Relaxed structures: CsPbBr3

A uniaxial stress strained CsPbBr3 along [001]. Positive strain is tensile. The atoms and the rest of the lattice relaxed, so that the only stress is the imposed one.

CsPbBr3 (P4/mbm), -1% uniaxial strain along [001], relaxed in HSE06 (VASP):
{"group": "P4/mbm", "cell": {"a": 8.298, "c": 5.974}, "sites": [["Br", "2b", 0, 0, 0.5], ["Br", "4g", 0.1924, 0.6924, 0], ["Cs", "2c", 0, 0.5, 0.5], ["Pb", "2a", 0, 0, 0]]}

CsPbBr3 (P4/mbm), -1% uniaxial strain along [001], relaxed in PBEsol (GPAW):
{"group": "P4/mbm", "cell": {"a": 8.129, "c": 5.912}, "sites": [["Br", "2b", 0, 0, 0.5], ["Br", "4g", 0.1868, 0.6868, 0], ["Cs", "2c", 0, 0.5, 0.5], ["Pb", "2a", 0, 0, 0]]}

CsPbBr3 (P4/mbm), -1% uniaxial strain along [001], relaxed in r2SCAN (VASP):
{"group": "P4/mbm", "cell": {"a": 8.241, "c": 5.979}, "sites": [["Br", "2b", 0, 0, 0.5], ["Br", "4g", 0.1903, 0.6903, 0], ["Cs", "2c", 0, 0.5, 0.5], ["Pb", "2a", 0, 0, 0]]}

CsPbBr3 (P4/mbm), -2% uniaxial strain along [001], relaxed in HSE06 (VASP):
{"group": "P4/mbm", "cell": {"a": 8.324, "c": 5.913}, "sites": [["Br", "2b", 0, 0, 0.5], ["Br", "4g", 0.195, 0.695, 0], ["Cs", "2c", 0, 0.5, 0.5], ["Pb", "2a", 0, 0, 0]]}

CsPbBr3 (P4/mbm), -2% uniaxial strain along [001], relaxed in PBEsol (GPAW):
{"group": "P4/mbm", "cell": {"a": 8.155, "c": 5.852}, "sites": [["Br", "2b", 0, 0, 0.5], ["Br", "4g", 0.1894, 0.6894, 0], ["Cs", "2c", 0, 0.5, 0.5], ["Pb", "2a", 0, 0, 0]]}

CsPbBr3 (P4/mbm), -2% uniaxial strain along [001], relaxed in r2SCAN (VASP):
{"group": "P4/mbm", "cell": {"a": 8.269, "c": 5.919}, "sites": [["Br", "2b", 0, 0, 0.5], ["Br", "4g", 0.1934, 0.6934, 0], ["Cs", "2c", 0, 0.5, 0.5], ["Pb", "2a", 0, 0, 0]]}

CsPbBr3 (P4/mbm), -3% uniaxial strain along [001], relaxed in HSE06 (VASP):
{"group": "P4/mbm", "cell": {"a": 8.346, "c": 5.853}, "sites": [["Br", "2b", 0, 0, 0.5], ["Br", "4g", 0.1974, 0.6974, 0], ["Cs", "2c", 0, 0.5, 0.5], ["Pb", "2a", 0, 0, 0]]}

CsPbBr3 (P4/mbm), -3% uniaxial strain along [001], relaxed in PBEsol (GPAW):
{"group": "P4/mbm", "cell": {"a": 8.181, "c": 5.792}, "sites": [["Br", "2b", 0, 0, 0.5], ["Br", "4g", 0.1921, 0.6921, 0], ["Cs", "2c", 0, 0.5, 0.5], ["Pb", "2a", 0, 0, 0]]}

CsPbBr3 (P4/mbm), -3% uniaxial strain along [001], relaxed in r2SCAN (VASP):
{"group": "P4/mbm", "cell": {"a": 8.294, "c": 5.859}, "sites": [["Br", "2b", 0, 0, 0.5], ["Br", "4g", 0.1961, 0.6961, 0], ["Cs", "2c", 0, 0.5, 0.5], ["Pb", "2a", 0, 0, 0]]}

CsPbBr3 (P4/mbm), -3% uniaxial strain along [001], other dimensions held, relaxed in HSE06 (VASP):
{"group": "P4/mbm", "cell": {"a": 8.272, "c": 5.853}, "sites": [["Br", "2b", 0, 0, 0.5], ["Br", "4g", 0.1936, 0.6936, 0], ["Cs", "2c", 0, 0.5, 0.5], ["Pb", "2a", 0, 0, 0]]}

CsPbBr3 (P4/mbm), -3% uniaxial strain along [001], other dimensions held, relaxed in PBEsol (GPAW):
{"group": "P4/mbm", "cell": {"a": 8.104, "c": 5.792}, "sites": [["Br", "2b", 0, 0, 0.5], ["Br", "4g", 0.1883, 0.6883, 0], ["Cs", "2c", 0, 0.5, 0.5], ["Pb", "2a", 0, 0, 0]]}

CsPbBr3 (P4/mbm), -3% uniaxial strain along [001], other dimensions held, relaxed in r2SCAN (VASP):
{"group": "P4/mbm", "cell": {"a": 8.215, "c": 5.859}, "sites": [["Br", "2b", 0, 0, 0.5], ["Br", "4g", 0.1923, 0.6923, 0], ["Cs", "2c", 0, 0.5, 0.5], ["Pb", "2a", 0, 0, 0]]}
